Relaxed surfaces of Co3Ni2Al5 (R-3m)

Miller indices refer to the conventional cell with roughly a = 4.0 Å, c = 24.6 Å. A slab's termination, or an adsorbate's site, needn't be the most stable one. Unless it was free, the lattice is the bulk crystal's, which may come from another functional.

A (11-20) slab (20 Al, 12 Co and 8 Ni atoms, net moment 1.2 μB), relaxed in RPBE:
40
Lattice="7.099 0 0 2.3663 8.3699 0 0 0 20.1679" pbc="T T F"
Al 2.361 0.856 6.911
Al 7.107 2.522 6.915
Al 4.733 4.185 6.946
Al 2.359 5.848 6.915
Al 7.104 7.514 6.911
Co 0 0 7.097
Ni 4.736 1.663 7.095
Co 2.366 3.358 7.11
Co 7.099 5.012 7.11
Ni 4.73 6.707 7.095
Al 5.92 0.839 9.045
Al 3.552 2.531 9.044
Al 5.913 5.839 9.044
Al 3.546 7.531 9.045
Co 3.55 0 9.084
Ni 1.187 1.671 9.098
Co 5.921 3.342 9.085
Al 1.183 4.185 9.061
Co 3.544 5.028 9.085
Ni 8.278 6.699 9.098
Co 0 0 11.084
Al 2.37 0.839 11.123
Ni 4.737 1.671 11.07
Al 7.102 2.531 11.124
Co 2.372 3.342 11.083
Al 4.733 4.185 11.106
Co 7.094 5.028 11.083
Al 2.364 5.839 11.124
Ni 4.729 6.699 11.07
Al 7.095 7.531 11.123
Co 3.55 0 13.071
Ni 1.186 1.663 13.073
Co 5.915 3.358 13.058
Co 3.55 5.012 13.058
Ni 8.279 6.707 13.073
Al 1.183 4.185 13.222
Al 5.911 0.856 13.257
Al 3.557 2.522 13.252
Al 5.908 5.848 13.252
Al 3.554 7.514 13.257

A (11-20) slab with H added as an adsorbate (20 Al, 12 Co, 1 H and 8 Ni atoms, net moment 1.3 μB), relaxed in RPBE with the first 20 atoms held:
41
Lattice="7.099 0 0 2.3663 8.3699 0 0 0 20.1679" pbc="T T F"
Al 2.361 0.856 5.661
Al 7.107 2.522 5.665
Al 4.733 4.185 5.696
Al 2.359 5.848 5.665
Al 7.104 7.514 5.661
Co 0 0 5.847
Ni 4.736 1.663 5.845
Ni 4.73 6.707 5.845
Co 2.366 3.358 5.86
Co 7.099 5.012 5.86
Co 3.55 0 7.834
Al 5.92 0.839 7.795
Ni 1.187 1.671 7.848
Al 3.552 2.531 7.794
Co 5.921 3.342 7.835
Al 1.183 4.185 7.811
Co 3.544 5.028 7.835
Al 5.913 5.839 7.794
Ni 8.278 6.699 7.848
Al 3.546 7.531 7.795
Co 0 0 9.835
Ni 4.733 1.677 9.826
Co 2.372 3.344 9.834
Al 4.733 4.184 9.831
Co 7.093 5.027 9.833
Ni 4.733 6.693 9.825
Al 2.361 0.834 9.873
Al 7.096 2.536 9.882
Al 2.37 5.835 9.882
Al 7.104 7.537 9.871
Ni 1.165 1.664 11.824
Co 5.849 3.397 11.832
Co 3.613 4.964 11.831
Ni 8.297 6.705 11.823
Co 5.915 8.367 11.819
Al 5.905 0.863 12.006
Al 3.522 2.483 11.981
Al 1.183 4.185 11.963
Al 5.943 5.885 11.976
Al 3.558 7.506 12.003
H 4.833 4.329 12.835

A (11-20) slab with H added as an adsorbate (20 Al, 12 Co, 1 H and 8 Ni atoms, net moment 1.7 μB), relaxed in RPBE with the first 20 atoms held:
41
Lattice="7.099 0 0 2.3663 8.3699 0 0 0 20.1679" pbc="T T F"
Al 2.361 0.856 5.661
Al 7.107 2.522 5.665
Al 4.733 4.185 5.696
Al 2.359 5.848 5.665
Al 7.104 7.514 5.661
Co 0 0 5.847
Ni 4.736 1.663 5.845
Ni 4.73 6.707 5.845
Co 2.366 3.358 5.86
Co 7.099 5.012 5.86
Co 3.55 0 7.834
Al 5.92 0.839 7.795
Ni 1.187 1.671 7.848
Al 3.552 2.531 7.794
Co 5.921 3.342 7.835
Al 1.183 4.185 7.811
Co 3.544 5.028 7.835
Al 5.913 5.839 7.794
Ni 8.278 6.699 7.848
Al 3.546 7.531 7.795
Ni 4.737 1.675 9.824
Co 2.369 3.349 9.838
Co 7.097 5.027 9.84
Al 2.366 5.838 9.844
Ni 4.731 6.703 9.825
Co 2.377 8.363 9.838
Al 2.38 0.845 9.869
Al 7.094 2.527 9.873
Al 4.725 4.194 9.865
Al 7.107 7.531 9.883
Co 3.572 0.008 11.832
Ni 1.187 1.661 11.817
Co 5.891 3.369 11.82
Co 3.476 5.066 11.841
Ni 8.328 6.665 11.847
Al 8.247 4.142 11.943
Al 5.922 0.855 11.989
Al 3.544 2.543 12.001
Al 5.9 5.854 11.997
Al 3.601 7.562 11.972
H 2.541 6.068 12.823

A (11-20) slab with H added as an adsorbate (20 Al, 12 Co, 1 H and 8 Ni atoms, net moment 1.4 μB), relaxed in RPBE with the first 20 atoms held:
41
Lattice="7.099 0 0 2.3663 8.3699 0 0 0 20.1679" pbc="T T F"
Al 2.361 0.856 5.661
Al 7.107 2.522 5.665
Al 4.733 4.185 5.696
Al 2.359 5.848 5.665
Al 7.104 7.514 5.661
Co 0 0 5.847
Ni 4.736 1.663 5.845
Ni 4.73 6.707 5.845
Co 2.366 3.358 5.86
Co 7.099 5.012 5.86
Co 3.55 0 7.834
Al 5.92 0.839 7.795
Ni 1.187 1.671 7.848
Al 3.552 2.531 7.794
Co 5.921 3.342 7.835
Al 1.183 4.185 7.811
Co 3.544 5.028 7.835
Al 5.913 5.839 7.794
Ni 8.278 6.699 7.848
Al 3.546 7.531 7.795
Ni 4.739 1.672 9.823
Co 2.384 3.359 9.849
Co 7.093 5.021 9.835
Ni 4.725 6.699 9.821
Co 9.463 8.364 9.837
Al 2.369 0.842 9.867
Al 7.107 2.524 9.876
Al 4.74 4.183 9.858
Al 2.354 5.846 9.868
Al 7.091 7.535 9.858
Ni 1.187 1.643 11.831
Co 5.927 3.345 11.814
Co 3.523 5.018 11.824
Ni 8.242 6.71 11.812
Co 5.914 8.363 11.802
Al 5.908 0.846 12.006
Al 3.553 2.521 12.004
Al 1.18 4.17 11.97
Al 5.886 5.844 11.981
Al 3.559 7.501 11.989
H 3.887 5.786 13.118

A (11-20) slab with N added as an adsorbate (20 Al, 12 Co, 1 N and 8 Ni atoms, net moment 1.8 μB), relaxed in RPBE with the first 20 atoms held:
41
Lattice="7.099 0 0 2.3663 8.3699 0 0 0 20.1679" pbc="T T F"
Al 2.361 0.856 5.661
Al 7.107 2.522 5.665
Al 4.733 4.185 5.696
Al 2.359 5.848 5.665
Al 7.104 7.514 5.661
Co 0 0 5.847
Ni 4.736 1.663 5.845
Ni 4.73 6.707 5.845
Co 2.366 3.358 5.86
Co 7.099 5.012 5.86
Co 3.55 0 7.834
Al 5.92 0.839 7.795
Ni 1.187 1.671 7.848
Al 3.552 2.531 7.794
Co 5.921 3.342 7.835
Al 1.183 4.185 7.811
Co 3.544 5.028 7.835
Al 5.913 5.839 7.794
Ni 8.278 6.699 7.848
Al 3.546 7.531 7.795
Co 0 0 9.822
Al 7.14 2.509 9.835
Al 2.325 5.861 9.835
Al 2.386 0.836 9.86
Ni 4.757 1.687 9.854
Co 2.402 3.375 9.855
Al 4.733 4.185 9.889
Co 7.064 4.995 9.855
Ni 4.708 6.683 9.854
Al 7.079 7.533 9.86
Co 3.55 0 11.812
Ni 1.234 1.676 11.813
Ni 8.231 6.694 11.813
Co 6.105 3.202 11.886
Co 3.361 5.168 11.886
Al 5.932 0.776 12.024
Al 3.577 2.515 11.983
Al 1.183 4.185 11.979
Al 5.888 5.855 11.983
Al 3.533 7.594 12.024
N 4.733 4.185 12.42
